Relaxed structures from a DFT study of CF3COOH adsorbed on amorphous SiO2 with 2.1 OSiMe3 and 2.1 OH per nm²

They can include metastable forms and reference structures, such as a clean host or a free molecule. Learned potentials proposed many of the starting structures, and made any amorphous part.

A slab (C9H36O60Si32), relaxed in r2SCAN+rVV10 with the first 34 atoms held:
137
Lattice="12.0481 0 0 -0.1842 12.0409 0 0 0 31" pbc="T T F"
H 6.495 8.504 5
H 1.397 2.37 5.221
H 5.891 4.253 5.189
H 11.44 11.547 5.236
O 0.269 11.591 5.618
O 0.771 2.226 5.933
O 8.161 3.645 6.092
H 10.633 4.226 6.212
Si 6.606 3.958 6.436
Si 6.571 8.685 6.449
Si 0.771 0.764 6.654
O 7.192 10.182 6.744
H 2.94 4.14 6.884
Si 9.444 3.98 7.027
O 5.941 2.668 7.147
O 7.549 7.546 7.092
O 5.076 8.57 7.086
O 2.237 0.405 7.21
O 6.488 5.182 7.481
O 9.145 0.083 7.704
O 11.695 0.874 7.784
O 9.067 5.368 7.81
O 3.884 10.753 7.875
O 9.703 2.679 7.951
Si 7.654 6.183 7.968
Si 7.948 10.878 8
Si 3.326 0.06 8.346
Si 10.2 1.178 8.301
Si 4.285 9.267 8.312
O 8.806 9.659 8.647
O 2.967 8.441 8.835
O 6.863 11.426 9.101
O 5.329 9.28 9.562
O 2.308 11.819 9.685
Si 3.015 4.297 8.332
O 3.022 5.893 8.454
O 4.473 1.162 8.66
Si 5.365 2.513 8.666
O 4.384 3.743 8.991
O 1.806 3.604 9.163
O 7.318 6.439 9.528
Si 2.855 7.018 9.571
O 6.537 2.612 9.798
O 10.338 1.093 9.907
Si 9.203 9.472 10.21
O 1.414 6.781 10.276
O 10.684 10.02 10.468
O 11.739 3.255 10.568
O 4.143 7.023 10.572
Si 1.306 3.318 10.682
O 9.011 7.963 10.721
Si 7.102 11.477 10.701
O 9.044 3.163 10.792
Si 10.458 2.349 10.938
Si 4.968 8.395 10.91
Si 7.606 2.43 11.005
Si 7.668 7.078 10.965
Si 2.012 0.294 11.138
O 7.937 0.849 11.078
O 8.178 10.353 11.103
O 1.983 1.928 11.221
O 0.32 11.836 11.364
O 6.412 7.986 11.505
O 1.696 4.58 11.655
Si 1.168 6.127 11.748
O 5.848 11.267 11.698
O 3.963 9.244 11.847
Si 11.41 10.618 11.781
O 7.967 6.004 12.117
O 11.701 6.163 12.327
O 0.246 9.377 12.319
O 2.76 11.621 12.264
O 10.721 1.824 12.435
O 7.095 2.771 12.508
O 1.943 7.194 12.716
O 10.31 11.245 12.821
Si 3.359 10.269 12.946
Si 1.143 8.487 13.338
H 7.96 10.249 13.328
Si 5.947 11.223 13.344
Si 10.285 0.695 13.501
Si 8.31 6.234 13.706
Si 7.334 1.843 13.839
H 4.264 3.375 13.79
O 9.714 7.055 13.797
O 7.14 10.237 13.838
O 6.211 0.691 13.881
O 8.746 1.048 13.889
H 5.225 4.855 13.922
Si 11.245 6.565 13.862
O 2.268 9.509 13.878
O 4.565 10.658 13.934
H 6.981 7.99 14.219
O 8.603 4.845 14.436
O 7.132 7.064 14.444
O 0.092 7.848 14.384
C 4.643 4.124 14.49
H 7.95 4.188 14.726
O 11.184 0.747 14.824
O 11.534 5.333 14.83
H 3.783 4.654 14.907
O 7.09 2.781 15.131
H 10.529 9.674 15.226
H 0.455 2.641 15.735
Si 5.667 3.361 15.844
H 1.865 3.693 15.846
H 9.063 10.51 15.756
H 1.269 10.958 15.786
H 4.478 1.191 15.926
C 10.11 10.313 16.005
Si 11.07 11.893 16.234
C 0.916 3.436 16.324
Si 11.85 4.922 16.403
H 1.567 0.454 16.647
H 6.689 5.487 16.58
C 0.817 11.563 16.575
C 4.796 1.936 16.657
H 9.701 3.749 16.742
H 1.599 6.6 16.737
H 10.115 9.738 16.936
C 6.228 4.629 17.075
H 3.907 2.289 17.186
C 10.234 4.556 17.247
H 9.586 5.436 17.227
C 0.665 6.345 17.243
H 9.444 1.13 17.324
H 1.139 3.043 17.32
H 0.042 7.242 17.252
H 5.442 1.44 17.386
H 0.943 11.022 17.517
C 10.47 0.86 17.587
H 5.378 4.999 17.653
H 11.018 1.783 17.778
H 6.952 4.207 17.776
H 10.384 4.269 18.291
H 0.903 6.092 18.28
H 10.435 0.29 18.519

A slab (C9H36O60Si32), relaxed in r2SCAN+rVV10 with the first 34 atoms held:
137
Lattice="12.0481 0 0 -0.1842 12.0409 0 0 0 31" pbc="T T F"
H 6.495 8.504 5
H 1.397 2.37 5.221
H 5.891 4.253 5.189
H 11.44 11.547 5.236
O 0.269 11.591 5.618
O 0.771 2.226 5.933
O 8.161 3.645 6.092
H 10.633 4.226 6.212
Si 6.606 3.958 6.436
Si 6.571 8.685 6.449
Si 0.771 0.764 6.654
O 7.192 10.182 6.744
H 2.94 4.14 6.884
Si 9.444 3.98 7.027
O 5.941 2.668 7.147
O 7.549 7.546 7.092
O 5.076 8.57 7.086
O 2.237 0.405 7.21
O 6.488 5.182 7.481
O 9.145 0.083 7.704
O 11.695 0.874 7.784
O 9.067 5.368 7.81
O 3.884 10.753 7.875
O 9.703 2.679 7.951
Si 7.654 6.183 7.968
Si 7.948 10.878 8
Si 3.326 0.06 8.346
Si 10.2 1.178 8.301
Si 4.285 9.267 8.312
O 8.806 9.659 8.647
O 2.967 8.441 8.835
O 6.863 11.426 9.101
O 5.329 9.28 9.562
O 2.308 11.819 9.685
Si 3.015 4.297 8.332
O 3.02 5.894 8.456
O 4.473 1.162 8.66
Si 5.365 2.513 8.666
O 4.385 3.744 8.99
O 1.806 3.604 9.163
O 7.318 6.44 9.528
Si 2.854 7.019 9.572
O 6.538 2.612 9.797
O 10.338 1.094 9.907
Si 9.203 9.473 10.21
O 1.413 6.783 10.279
O 10.682 10.023 10.472
O 11.74 3.255 10.566
O 4.142 7.024 10.573
Si 1.307 3.318 10.682
O 9.011 7.964 10.72
Si 7.103 11.478 10.701
O 9.044 3.165 10.788
Si 10.458 2.352 10.936
Si 4.968 8.395 10.911
Si 7.608 2.431 11.002
Si 7.668 7.079 10.965
Si 2.011 0.296 11.138
O 7.938 0.85 11.078
O 8.178 10.353 11.104
O 1.984 1.929 11.221
O 0.318 11.841 11.362
O 6.412 7.987 11.504
O 1.695 4.581 11.655
O 5.848 11.267 11.697
Si 1.167 6.127 11.75
O 3.963 9.245 11.847
Si 11.41 10.623 11.784
O 7.966 6.006 12.118
O 11.702 6.16 12.334
O 0.25 9.384 12.319
O 2.758 11.621 12.264
O 10.72 1.829 12.434
O 7.097 2.773 12.504
O 1.941 7.196 12.718
O 10.312 11.251 12.827
Si 3.36 10.27 12.946
Si 1.143 8.49 13.339
H 7.964 10.256 13.333
Si 5.948 11.225 13.343
Si 10.287 0.704 13.504
H 4.286 3.328 13.695
Si 8.307 6.242 13.706
Si 7.334 1.849 13.837
H 5.228 4.82 13.817
O 9.713 7.061 13.796
O 7.141 10.24 13.838
O 6.213 0.694 13.877
O 8.747 1.056 13.893
Si 11.243 6.569 13.867
O 2.271 9.509 13.88
O 4.566 10.66 13.934
H 6.983 8.005 14.211
C 4.637 4.098 14.387
O 8.595 4.855 14.442
O 7.129 7.078 14.439
O 0.091 7.854 14.384
H 7.94 4.199 14.729
O 11.187 0.764 14.825
H 3.76 4.63 14.765
O 11.526 5.343 14.844
O 7.076 2.789 15.124
H 10.525 9.692 15.231
H 0.495 2.682 15.774
Si 5.629 3.376 15.787
H 9.067 10.54 15.766
H 1.279 10.971 15.76
H 4.454 1.201 15.887
H 1.872 3.77 15.929
C 10.113 10.335 16.012
Si 11.085 11.909 16.234
C 0.918 3.487 16.379
Si 11.813 4.946 16.427
H 6.613 5.529 16.503
H 1.585 0.462 16.63
C 4.746 1.965 16.61
C 0.834 11.572 16.556
H 9.682 3.727 16.733
H 1.511 6.672 16.789
H 10.118 9.761 16.942
C 6.145 4.678 17.003
H 3.839 2.325 17.103
C 10.191 4.548 17.242
H 9.526 5.414 17.207
C 0.576 6.391 17.281
H -0.07 7.272 17.279
H 9.474 1.14 17.356
H 5.373 1.492 17.369
H 1.121 3.096 17.379
H 5.273 5.054 17.545
H 0.967 11.025 17.493
C 10.507 0.875 17.599
H 6.85 4.278 17.736
H 11.054 1.801 17.778
H 10.33 4.27 18.29
H 0.805 6.144 18.321
H 10.494 0.306 18.532
